Relaxed structures: amorphous SiO2/HfO2 with an oxide layer of 50% Ga and 50% Ge

Each slab has the added oxide between SiO2 below and HfO2 above. Learned potentials melted, quenched and relaxed it. DFT then relaxed only its middle, for up to 12 steps.

A slab (Ga4Ge4Hf24O110Si24), relaxed in r2SCAN:
166
Lattice="10.5 0 0 0 10.5 0 0 0 29" pbc="T T F"
O 9.739 0.756 5.272
O 1.187 9.284 5.401
O 9.006 8.667 5.599
O 8.738 3.546 5.698
O 8.251 6.157 5.683
Si 10.173 9.781 5.858
O 3.973 8.956 6.001
O 6.047 0.08 6.117
O 2.245 6.961 6.058
Si 9.345 2.083 6.182
O 5.645 2.652 6.208
O 3.972 4.904 6.207
O 6.487 8.022 6.27
Si 2.411 8.58 6.273
Si 8.047 7.609 6.396
Si 8.325 4.835 6.62
O 3.032 2.526 6.726
Si 5.438 9.182 6.676
O 0.265 2.458 6.848
Si 4.377 3.445 6.84
Si 6.451 1.424 6.92
O 8.058 1.578 7.043
Si 2.793 5.747 6.987
Si 1.647 2.975 7.481
O 1.712 4.614 7.458
O 6.914 4.845 7.467
O 10.213 9.863 7.479
O 9.506 5.06 7.733
O 2.159 9.079 7.809
O 8.411 7.379 8.005
O 3.34 6.514 8.299
O 5.422 9.258 8.319
O 4.755 3.789 8.4
O 0.404 7.352 8.402
Si 0.667 8.96 8.423
O 5.941 1.275 8.453
Si 9.608 6.411 8.631
Si 6.05 4.673 8.848
O 1.731 2.239 8.91
Si 5.881 10.432 9.349
O 5.484 5.964 9.618
Si 3.914 6.362 9.811
O 7.009 3.849 9.863
O 7.373 10.116 9.915
O 0.622 9.349 9.963
O 10.336 3.621 10.066
O 9.365 6.08 10.179
Si 0.993 2.503 10.309
O 2.991 5.283 10.581
O 4.967 0.226 10.675
O 3.944 7.63 10.837
O 0.32 1.21 10.909
Si 9.851 4.815 11.058
O 7.89 1.795 11.327
Si 7.391 3.336 11.338
Si 0.292 10.162 11.308
Si 7.889 0.162 11.358
O 2.028 3.05 11.41
Si 2.148 4.614 11.787
O 9.254 9.936 11.756
O 8.597 4.268 11.928
O 0.644 5.251 11.92
Si 5.247 0.03 12.281
O 6.081 3.513 12.29
Si 4.101 7.726 12.457
O 1.296 9.81 12.481
O 6.818 10.206 12.481
O 4.405 9.272 12.791
O 4.959 1.337 13.212
O 2.834 4.693 13.205
O 5.062 6.608 13.162
O 2.759 7.372 13.347
Si 5.718 2.706 13.645
Ga 1.566 8.695 13.829
O 7.099 2.651 14.497
Hf 3.896 5.639 14.486
O 4.692 3.55 14.625
O 0.162 7.902 14.613
O 7.879 7.934 14.965
O 2.577 9.649 15.138
O 9.933 3.467 15.301
O 5.061 8.448 15.44
Ge 6.426 7.423 15.759
Ge 9.45 7.691 15.773
Hf 8.141 3.549 15.869
O 5.797 5.746 15.869
O 2.442 4.245 15.954
Ga 3.961 2.714 16.126
Ga 0.959 2.928 16.073
O 3.049 6.742 16.058
O 10.453 0.902 16.161
Ge 3.437 8.511 16.245
O 5.196 1.355 16.445
O 2.388 1.746 16.353
O 9.358 6.029 16.384
Ga 1.576 0.066 16.596
O 8.139 2.109 17.235
O 9.67 8.767 17.209
O 1.969 8.836 17.339
O 6.898 7.357 17.48
O 4.383 3.942 17.634
Ge 5.731 0.333 17.733
Hf 9.269 0.365 17.704
Hf 2.536 5.251 17.729
O 4.457 9.494 17.712
O 7.318 10.04 17.717
O 7.708 4.52 17.772
O 0.707 3.657 17.895
Hf 5.893 5.609 18.185
Hf 9.768 5.491 18.286
O 1.063 6.489 18.382
O 4.009 6.509 18.392
O 0.75 0.267 18.471
O 5.907 1.629 19.016
Hf 0.668 8.542 19.006
Hf 7.753 2.933 19.203
Hf 7.637 8.343 19.205
O 9.198 7.012 19.294
O 2.72 1.6 19.421
O 9.348 1.649 19.37
Hf 0.848 2.245 19.415
Hf 4.207 2.838 19.391
Hf 4.348 8.247 19.386
O 5.995 4.157 19.74
O 2.631 4.263 19.66
O 6.11 6.921 19.691
O 9.362 9.515 19.672
O 9.338 4.185 19.782
O 2.49 8.991 19.839
O 5.939 9.481 19.8
O 0.702 3.017 21.404
O 4.227 3.017 21.406
O 7.715 3.015 21.409
O 0.717 8.267 21.402
O 4.237 8.269 21.399
O 7.727 8.266 21.404
O 0.718 0.295 21.595
O 4.222 0.296 21.593
O 7.721 0.296 21.602
O 0.719 5.543 21.602
O 4.225 5.544 21.603
O 7.721 5.545 21.608
Hf 2.47 4.436 21.886
Hf 5.972 4.431 21.895
Hf 9.467 4.43 21.892
Hf 2.471 9.686 21.879
Hf 5.973 9.682 21.883
Hf 9.469 9.681 21.885
Hf 0.714 1.768 22.987
Hf 4.219 1.767 22.988
Hf 7.717 1.768 22.994
Hf 0.723 7.02 22.988
Hf 4.228 7.022 22.987
Hf 7.725 7.022 22.994
O 2.468 0.627 23.405
O 5.964 0.622 23.41
O 9.469 0.622 23.412
O 2.461 3.067 23.354
O 5.966 3.064 23.372
O 9.46 3.065 23.37
O 2.474 5.88 23.411
O 5.972 5.876 23.419
O 9.476 5.874 23.416
O 2.478 8.32 23.351
O 5.978 8.318 23.362
O 9.473 8.317 23.365

A slab (Ga4Ge4Hf24O110Si24), relaxed in r2SCAN:
166
Lattice="10.5 0 0 0 10.5 0 0 0 29" pbc="T T F"
O 0.157 7.94 5.419
O 8.508 2.124 5.452
O 2.84 7.321 5.502
O 8 7.351 5.462
O 0.565 1.267 5.606
O 2.162 9.77 5.616
O 5.884 2.443 5.691
O 5.411 6.386 5.667
O 3.276 1.653 5.822
O 7.429 4.682 5.82
O 9.048 9.944 5.817
Si 1.643 8.293 5.999
Si 9.534 1 6.084
Si 7.337 3.072 6.125
Si 6.974 6.236 6.138
Si 9.2 8.319 6.068
Si 1.981 0.748 6.231
Si 3.934 6.487 6.361
Si 4.66 1.943 6.641
O 3.195 5.057 6.586
O 4.979 0.571 7.457
O 1.437 8.235 7.596
O 9.583 1.3 7.688
O 7.467 2.858 7.733
O 4.41 3.12 7.73
O 7.012 6.582 7.739
O 9.196 7.953 7.671
O 4.149 7.168 7.803
O 1.915 0.639 7.877
Si 3.121 4.091 7.874
O 1.792 3.168 8.006
O 7.395 0.229 8.303
Si 8.22 1.629 8.491
Si 5.835 0.018 8.71
Si 8.152 7.243 8.7
O 5.784 8.917 8.77
Si 1.863 1.843 8.968
Si 4.44 8.119 9.063
Si 1.771 8.515 9.121
O 3.239 9.214 9.162
O 3.319 4.728 9.37
O 9.098 6.091 9.456
O 3.186 1.81 9.877
O 1.994 7.057 9.855
O 0.585 1.887 9.97
O 5.403 0.722 10.056
O 8.188 1.989 10.069
O 0.778 9.297 10.148
O 7.837 7.932 10.172
O 4.467 7.458 10.545
Si 3.198 4.31 10.93
Si 8.853 6.82 10.908
Si 4.387 1.58 11.021
Si 3 7.081 11.16
Si 0.509 2.77 11.334
O 9.787 3.825 11.323
O 4.454 3.319 11.38
O 1.857 3.616 11.427
O 10.121 7.481 11.648
Ge 7.582 1.754 11.674
Si 0.71 8.674 11.676
O 3.233 5.647 11.829
O 8.201 5.815 11.98
O 5.901 1.635 12.117
O 2.199 8.12 12.136
O 3.537 0.829 12.201
O 8.557 0.554 12.42
Si 8.849 4.427 12.509
O 0.35 1.832 12.634
O 7.589 3.324 12.565
O 0.278 9.732 12.791
Ga 5.549 3.375 13.075
Si 9.99 0.582 13.187
O 5.716 5.135 13.45
Ge 4.048 0.788 13.886
O 9.647 4.502 13.865
O 4.784 9.654 14.147
O 4.684 2.352 14.349
O 3.85 7.091 14.678
O 7.105 0.179 14.822
O 9.866 0.659 14.803
Ge 5.347 6.163 14.794
O 2.673 0.23 14.864
O 6.51 7.559 15.097
Ge 6.136 9.336 15.389
Hf 3.224 8.735 15.533
Ga 9.127 4.58 15.597
O 1.418 2.551 15.666
O 8.183 2.927 15.831
O 7.379 5.335 15.876
O 1.244 9.027 16.044
Hf 0.993 0.599 16.102
O 4.842 5.016 16.082
O 9.735 6.345 16.073
O 1.861 5.453 16.287
Hf 8.055 0.976 16.377
Ga 6.455 3.758 16.406
Si 1.419 3.87 16.571
O 4.792 9.328 16.685
O 7.345 9.238 16.824
O 6.237 1.882 16.923
Hf 7.947 7.109 16.928
O 10.35 3.934 17.09
Hf 0.708 7.154 17.243
Ga 3.499 5.55 17.334
O 9.9 0.522 17.409
O 2.822 7.707 17.437
O 2.689 3.63 17.611
O 9.556 8.234 17.663
O 2.217 0.598 17.945
O 6.241 7.262 18.039
O 6.195 4.028 18.195
O 7.619 0.478 18.623
O 8.226 5.739 18.552
Hf 6.144 9.328 18.675
O 0.522 5.965 18.787
O 4.807 0.4 18.934
Hf 6.264 2.074 18.941
Hf 2.908 9.336 18.874
Hf 2.688 2.255 19.032
Hf 9.732 4.476 19.037
O 4.223 5.692 18.951
Hf 9.484 9.718 18.976
Hf 6.112 5.67 19.269
O 0.985 8.887 19.348
O 0.907 2.986 19.539
O 4.463 2.883 19.608
O 8.083 3.07 19.566
O 4.498 8.414 19.576
O 7.911 8.612 19.58
O 9.723 4.495 21.148
O 6.222 9.749 21.149
O 9.719 9.745 21.149
O 2.724 4.494 21.153
O 6.221 4.5 21.151
O 2.725 9.742 21.152
O 2.722 1.965 21.345
O 6.221 1.972 21.343
O 9.723 1.968 21.345
O 2.722 7.215 21.346
O 6.222 7.222 21.349
O 9.722 7.217 21.34
Hf 0.973 3.082 21.634
Hf 4.471 3.085 21.634
Hf 7.972 3.086 21.632
Hf 0.973 8.331 21.631
Hf 4.471 8.334 21.636
Hf 7.973 8.336 21.632
Hf 2.721 0.495 22.736
Hf 6.221 0.499 22.733
Hf 9.72 0.497 22.734
Hf 2.721 5.745 22.738
Hf 6.221 5.749 22.737
Hf 9.721 5.748 22.732
O 0.972 4.452 23.106
O 4.473 4.453 23.109
O 7.972 4.454 23.105
O 0.97 9.701 23.103
O 4.473 9.703 23.109
O 7.972 9.704 23.107
O 0.972 1.643 23.164
O 4.471 1.645 23.16
O 7.971 1.646 23.158
O 0.969 6.894 23.16
O 4.47 6.895 23.164
O 7.975 6.896 23.159

A slab (Ga4Ge4Hf24O110Si24), relaxed in r2SCAN:
166
Lattice="10.5 0 0 0 10.5 0 0 0 29" pbc="T T F"
O 2.934 7.616 5.134
O 2.021 5.082 5.288
O 2.283 10.496 5.503
O 10.009 3.853 5.653
O 4.697 5.555 5.692
Si 3.159 6.142 5.818
O 1.854 2.555 5.908
O 7.084 4.106 5.909
Si 2.674 8.983 6.016
Si 1.091 3.98 6.086
O 6.705 0.15 6.267
Si 2.622 1.268 6.486
O 4.266 1.364 6.474
Si 8.585 3.684 6.5
O 9.384 10.019 6.463
Si 6.032 5.204 6.583
O 4.204 9.258 6.594
O 8.49 2.088 6.843
O 6.965 6.523 6.836
O 1.292 8.655 6.848
Si 5.177 0.056 6.873
Si 8.154 0.487 6.994
O 9.471 7.399 7.066
Si 10.236 8.835 7.259
O 2.877 6.383 7.405
O 1.141 4.42 7.653
O 8.774 4.814 7.68
Si 8.352 6.4 7.698
O 2.164 1.002 8.046
O 5.543 4.683 8.056
O 5.476 10.496 8.436
Si 2.068 5.465 8.469
O 8.065 0.122 8.572
O 10.206 9.215 8.84
O 1.213 6.707 9.214
O 8.118 6.947 9.177
O 3.11 4.561 9.285
Si 2.262 0.402 9.543
Si 4.69 4.959 9.457
O 2.238 9.285 9.454
Si 0.954 8.291 9.648
O 4.623 6.527 9.851
Si 5.211 10.346 9.986
Si 8.04 0.176 10.183
O 3.782 0.704 10.289
O 1.11 1.028 10.43
O 4.884 8.929 10.61
O 6.503 0.528 10.656
O 9.058 1.289 10.733
O 5.19 4.117 10.732
Si 8.061 7.579 10.655
O 8.296 9.172 10.716
Si 5.101 7.406 11.136
O 0.72 8.253 11.239
O 6.675 7.142 11.276
Si 10.489 1.731 11.388
O 0.178 3.353 11.434
O 9.104 6.818 11.582
Ga 3.962 1.117 12.23
O 2.558 2.238 12.303
Si 5.22 3.799 12.34
Si 10.477 7.252 12.284
O 0.701 5.807 12.421
O 5.369 2.22 12.544
O 4.615 7.009 12.603
Si 0.144 4.324 12.749
O 0.012 1.205 12.886
O 6.516 4.573 12.901
O 3.882 4.274 13.238
O 9.152 4.182 13.324
O 3.994 10.326 13.437
Si 2.743 3.129 13.62
O 10.174 8.059 13.648
O 6.872 8.653 13.614
O 1.281 3.855 13.892
Ga 6.069 7.027 13.882
Si 7.709 4.484 14.011
O 2.189 7.616 14.376
O 7.697 6.051 14.492
Ge 10.361 0.897 14.583
O 8.721 0.286 14.68
O 1.212 10.286 14.823
O 3.067 2.255 14.938
Ga 3.347 6.398 14.918
Ge 0.853 8.555 14.895
Ge 7.457 9.584 14.924
O 7.366 3.325 15.085
O 6.184 0.302 15.295
Hf 4.1 0.437 15.26
O 5.054 6.513 15.275
O 10.31 5.447 15.573
O 0 2.24 15.655
Hf 0.847 3.967 16.234
O 2.678 5.197 16.167
Hf 8.872 6.625 16.235
O 7.841 8.485 16.241
O 10.386 8.468 16.315
O 3.719 9.338 16.253
Hf 6.9 1.931 16.419
O 4.939 1.837 16.931
O 7.648 5.557 17.246
O 7.966 0.472 17.357
O 2.123 3.542 17.943
O 10.168 4.115 17.956
Hf 9.12 9.159 17.951
O 7.739 2.861 18.078
Hf 3.349 5.554 18.124
O 9.691 7.019 18.136
O 2.144 7.283 18.068
O 2.684 0.337 18.231
Hf 3.573 8.861 18.159
O 4.714 7.085 18.335
O 10.166 0.549 18.378
Hf 3.634 2.236 18.45
Ga 8.399 4.621 18.57
Ge 8.67 1.487 18.802
O 4.587 4.099 18.924
O 7.66 8.511 19.07
O 5.189 9.598 19.228
O 0.028 8.923 19.529
Hf 1.227 0.043 19.635
Hf 0.647 7.032 19.559
Hf 0.711 3.749 19.698
O 2.184 5.406 19.813
Hf 6.009 7.773 19.764
O 7.654 0.723 19.996
O 1.956 2.059 20.013
O 2.644 8.922 20.043
O 9.606 2.437 20.076
O 7.455 4.878 20.141
O 4.553 1.836 20.159
O 10.061 5.403 20.275
Hf 5.691 4.083 20.843
Hf 5.823 0.423 20.93
O 4.858 6.076 20.971
O 7.28 7.306 21.354
O 1.727 0.06 21.578
O 6.614 2.469 21.594
O 5.254 8.751 21.58
O 9.738 0.035 21.702
O 1.362 3.916 21.704
O 1.581 7.175 21.718
Hf 2.938 1.923 21.84
Hf 8.544 1.781 21.993
O 3.986 3.742 21.993
Hf 2.881 5.536 22.018
Hf 8.577 5.603 21.958
O 9.623 7.394 21.956
Hf 3.169 8.96 22.027
O 9.232 3.699 22.197
O 4.165 0.384 22.265
O 7.237 0.197 22.361
Hf 8.24 8.903 22.363
O 6.668 5.116 22.738
Hf 5.794 6.98 22.817
O 3.799 7.127 23.078
Hf 0.545 0.133 23.291
Hf 0.369 3.748 23.398
Hf 0.484 7.286 23.417
O 1.757 1.965 23.503
O 9.753 1.783 23.685
O 1.75 5.391 23.726
O 9.773 5.574 23.738
O 1.838 9.011 23.657
O 7.07 8.107 23.768
O 9.811 9.044 23.842

A slab (Ga4Ge4Hf24O110Si24), relaxed in r2SCAN:
166
Lattice="10.5 0 0 0 10.5 0 0 0 29" pbc="T T F"
O 0.076 7.246 5.205
O 2.615 6.814 5.381
O 7.717 6.801 5.734
O 3.907 4.44 5.785
O 1.752 9.341 5.846
O 5.443 2.107 5.871
O 6.523 4.466 5.922
O 3.986 0.092 6.031
O 5.176 6.732 6.023
Si 1.427 7.761 5.956
Si 9.23 7.217 6.134
Si 3.738 6.014 6.213
O 6.92 10.473 6.217
Si 5.208 3.607 6.348
O 9.103 8.836 6.32
Si 6.545 5.991 6.49
Si 5.449 0.635 6.551
Si 2.524 10.424 6.778
O 1.488 1.186 7.004
Si 8.323 10.082 6.987
O 9.348 0.839 7.189
O 10.342 3.313 7.218
O 9.539 5.99 7.178
O 1.266 7.563 7.573
Si 0.108 1.765 7.699
O 3.376 6.123 7.798
O 5.057 3.62 7.965
Si 10.142 4.735 7.999
O 6.45 5.825 8.141
O 5.37 0.556 8.17
O 2.964 9.984 8.297
O 7.96 9.428 8.414
O 1.083 5.178 8.609
Si 2.001 6.512 8.569
Si 5.653 4.68 9.028
O 9.083 4.52 9.142
Si 4.172 0.146 9.176
O 0.144 1.532 9.262
O 3.679 1.479 10.013
O 6.779 3.852 9.99
O 2.214 7.205 9.96
Si 8.023 8.924 9.968
O 4.663 5.417 10.066
O 4.379 9.476 10.251
Si 8.339 4.007 10.438
O 9.049 7.685 10.353
O 6.619 8.364 10.551
Si 0.181 1.93 10.818
O 8.383 10.184 10.942
O 1.533 2.789 11.006
O 9.282 2.807 11.04
Si 3.061 2.269 11.322
Si 5.452 9.162 11.382
O 8.419 5.282 11.49
Si 1.863 7.104 11.518
O 0.361 0.541 11.64
Si 4.266 5.17 11.635
Si 9.32 6.673 11.602
O 3.883 3.615 11.681
O 0.396 6.392 11.742
O 6.054 0.123 11.895
O 1.755 8.64 12
O 3.027 6.137 12.11
Si 7.621 0.102 12.317
O 3.066 1.351 12.62
O 5.557 5.449 12.57
Si 0.717 9.761 12.58
O 5.016 8.38 12.698
O 8.167 1.443 12.93
O 9.829 8.985 12.877
O 8.626 6.929 13.114
O 7.463 9.526 13.626
Hf 7.107 5.55 13.705
O 0.154 2.987 13.798
O 7.935 3.844 13.941
Ge 9.018 2.493 14.049
O 1.29 10.236 13.986
Ge 8.749 8.405 14.232
Ga 3.279 1.459 14.401
Hf 5.454 9.14 14.537
O 4.257 0.036 14.804
O 4.188 2.992 14.972
O 7.243 7.259 15.075
O 9.134 1.327 15.429
O 5.949 5.004 15.401
Hf 0.948 3.352 15.643
O 9.672 8.925 15.614
O 1.835 1.54 15.682
O 4.752 7.846 15.826
Si 5.368 3.52 15.867
Hf 0.787 10.188 15.854
O 2.365 4.604 16.105
Ga 7.54 0.951 16.238
O 6.455 2.419 16.211
O 9.639 3.979 16.173
O 6.532 9.915 16.193
O 2.125 8.904 16.453
Hf 5.924 6.646 16.738
O 4.945 4.215 17.486
O 0.96 3.178 17.85
O 7.88 5.753 17.782
Ge 3.134 8.372 17.758
O 0.555 0.334 17.905
O 0.707 5.644 17.917
O 3.825 6.737 17.88
O 7.777 0.442 18.024
Hf 2.619 4.539 18.045
Hf 9.546 4.28 18.081
Ga 6.236 9.705 18.087
O 4.252 9.765 18.22
O 6.573 7.91 18.314
O 7.701 3.306 18.424
Ge 6.126 3.941 18.836
O 3.029 2.57 18.971
O 1.716 8.349 19.005
Ga 0.059 9.449 19.019
O 9.56 7.945 19.249
Hf 1.007 1.729 19.351
O 9.705 2.665 19.532
Hf 7.862 6.784 19.453
Hf 4.196 1.01 19.572
Hf 7.937 1.586 19.604
O 5.771 2.444 19.646
Hf 0.783 6.621 19.582
O 6.076 0.016 19.927
O 6.223 5.33 19.886
O 2.3 5.3 19.951
O 9.486 5.466 19.959
O 9.591 0.157 20.055
O 2.393 0.288 20.054
O 0.759 6.583 21.639
O 4.242 6.583 21.64
O 7.753 6.577 21.637
O 0.756 1.335 21.658
O 4.247 1.335 21.658
O 7.753 1.331 21.655
O 7.754 4.048 21.841
O 0.757 9.307 21.841
O 4.253 9.308 21.841
O 7.754 9.303 21.834
O 0.754 4.053 21.851
O 4.254 4.054 21.851
Hf 2.504 5.171 22.129
Hf 6.005 5.165 22.125
Hf 9.504 5.164 22.125
Hf 2.504 10.427 22.138
Hf 6.005 10.421 22.133
Hf 9.506 10.421 22.134
Hf 0.754 2.584 23.245
Hf 4.254 2.584 23.244
Hf 7.754 2.582 23.241
Hf 0.756 7.831 23.225
Hf 4.253 7.832 23.226
Hf 7.755 7.829 23.22
O 2.503 1.288 23.62
O 6.005 1.286 23.611
O 9.504 1.284 23.613
O 2.503 6.538 23.604
O 6.002 6.536 23.591
O 9.505 6.534 23.593
O 2.504 3.733 23.664
O 6.007 3.73 23.663
O 9.501 3.729 23.662
O 2.505 8.981 23.657
O 6.006 8.976 23.652
O 9.503 8.974 23.651

A slab (Ga4Ge4Hf24O110Si24), relaxed in r2SCAN:
166
Lattice="10.5 0 0 0 10.5 0 0 0 29" pbc="T T F"
O 3.533 9.895 5.33
O 1.272 0.677 5.419
O 3.287 2.171 5.386
O 3.229 7.18 5.68
O 9.991 2.781 5.773
Si 2.821 0.724 5.933
O 2.45 4.68 5.897
O 9.232 0.253 6.122
O 5.011 3.895 6.074
Si 0.002 1.269 6.18
O 7.404 2.807 6.23
Si 3.462 3.5 6.293
Si 3.416 8.642 6.361
Si 2.376 6.126 6.591
Si 8.826 3.444 6.701
O 8.62 5.064 6.8
O 0.836 6.633 6.753
Si 6.089 3.212 7.077
O 1.993 8.897 7.157
O 7.237 9.408 7.248
O 4.726 8.61 7.294
Si 8.752 9.887 7.422
O 3.221 0.674 7.54
O 6.768 6.92 7.494
O 9.786 8.64 7.594
O 0.48 1.343 7.74
Si 0.744 7.982 7.683
O 5.498 1.942 7.9
O 3.233 3.182 7.892
Si 7.53 5.58 7.916
Si 6.188 8.374 7.912
O 6.457 4.384 8.129
O 3.021 6.167 8.106
O 9.069 2.975 8.243
Si 3.953 1.817 8.441
O 8.807 0.345 8.741
Si 9.789 1.639 8.8
O 1.091 7.558 9.21
O 8.317 5.891 9.289
O 5.852 9.002 9.417
Si 2.628 7.058 9.481
O 4.129 0.789 9.741
O 3.41 8.458 9.815
Si 4.493 9.671 10.091
O 10.466 1.939 10.227
O 2.701 6.019 10.707
Si 8.84 5.682 10.806
O 9.842 4.402 10.928
O 7.929 9.167 11.235
O 8.168 2.394 11.3
Si 9.716 2.867 11.305
O 9.774 6.89 11.263
Ga 9.634 8.636 11.504
O 0.368 9.895 11.642
O 7.548 5.348 11.736
O 4.597 9.84 11.713
O 4.885 5.085 11.793
Si 3.27 5.203 11.982
O 2.532 3.724 12.081
O 6.17 7.422 12.252
Si 6.183 5.821 12.464
O 5.859 1.5 12.633
Si 7.234 8.6 12.564
O 2.281 1.187 12.724
Si 7.427 1.964 12.695
O 0.082 2.644 12.772
Si 5.223 0.041 13.026
Ge 1.43 10.146 12.988
Si 1.792 2.69 13.07
O 2.277 8.678 13.242
O 8.4 0.837 13.308
O 2.91 5.909 13.374
O 8.579 8.15 13.43
O 6.466 9.643 13.497
O 7.542 3.285 13.607
O 6.088 5.546 14.061
Ga 9.723 1.571 14.233
O 0.454 0.117 14.412
O 4.288 0.076 14.383
Hf 2.052 7.201 14.573
O 1.718 3.089 14.665
O 0.132 7.224 14.684
O 4.302 3.361 14.846
Si 9.115 7.705 14.93
Hf 6.238 3.617 15.062
O 5.18 7.947 15.18
O 8.169 6.543 15.482
Ge 4.303 9.349 15.648
Ge 2.935 3.903 15.705
Ga 6.331 6.641 15.688
O 2.681 8.633 15.862
O 9.62 1.623 16.021
O 6.88 2.061 16
O 2.305 5.521 16.016
O 9.05 8.977 15.958
Ga 10.317 10.361 16.242
O 6.407 4.912 16.569
O 4.269 9.937 17.337
O 1.209 10.254 17.438
O 3.377 3.916 17.509
Hf 7.995 1.812 17.571
O 6.58 7.307 17.561
O 9.002 3.721 17.727
O 3.828 6.963 17.773
O 1.388 7.114 17.797
O 9.21 0.035 17.881
O 9.061 7.056 17.944
O 6.773 0.167 18.041
Hf 7.851 5.404 18.031
Ge 2.581 5.623 17.995
Hf 2.482 8.788 18.02
Hf 7.891 8.881 18.172
O 6.531 2.829 18.591
O 1.13 5.054 18.953
O 1.067 1.948 19.165
Hf 4.908 3.584 19.212
Hf 5.24 7.08 19.223
Hf 5.163 10.471 19.191
Hf 0.131 0.213 19.313
Hf 10.333 3.479 19.297
O 6.303 5.361 19.34
Hf 10.487 7.068 19.3
O 6.369 8.774 19.581
O 1.127 8.872 19.579
O 4.158 1.75 19.653
O 9.054 1.818 19.718
O 3.724 5.365 19.659
O 3.821 8.895 19.654
O 9.136 5.324 19.775
O 9.102 8.783 19.769
O 5.004 0.075 21.364
O 10.255 0.065 21.379
O 5.005 3.572 21.365
O 10.257 3.567 21.381
O 5.005 7.074 21.361
O 10.257 7.069 21.382
O 2.477 0.069 21.56
O 7.729 0.078 21.571
O 2.479 3.572 21.563
O 7.731 3.575 21.57
O 2.476 7.072 21.558
O 7.733 7.077 21.57
Hf 3.596 1.821 21.846
Hf 3.595 5.324 21.846
Hf 3.595 8.822 21.843
Hf 8.847 1.825 21.866
Hf 8.848 5.325 21.866
Hf 8.847 8.827 21.864
Hf 1.015 0.067 22.959
Hf 6.256 0.077 22.953
Hf 1.016 3.568 22.96
Hf 6.257 3.576 22.953
Hf 1.015 7.069 22.96
Hf 6.257 7.076 22.95
O 4.966 1.828 23.321
O 10.224 1.818 23.334
O 4.964 5.329 23.32
O 10.22 5.317 23.339
O 4.964 8.826 23.317
O 10.22 8.825 23.337
O 2.166 1.818 23.378
O 7.407 1.828 23.388
O 2.163 5.323 23.378
O 7.404 5.326 23.383
O 2.164 8.816 23.378
O 7.404 8.828 23.384
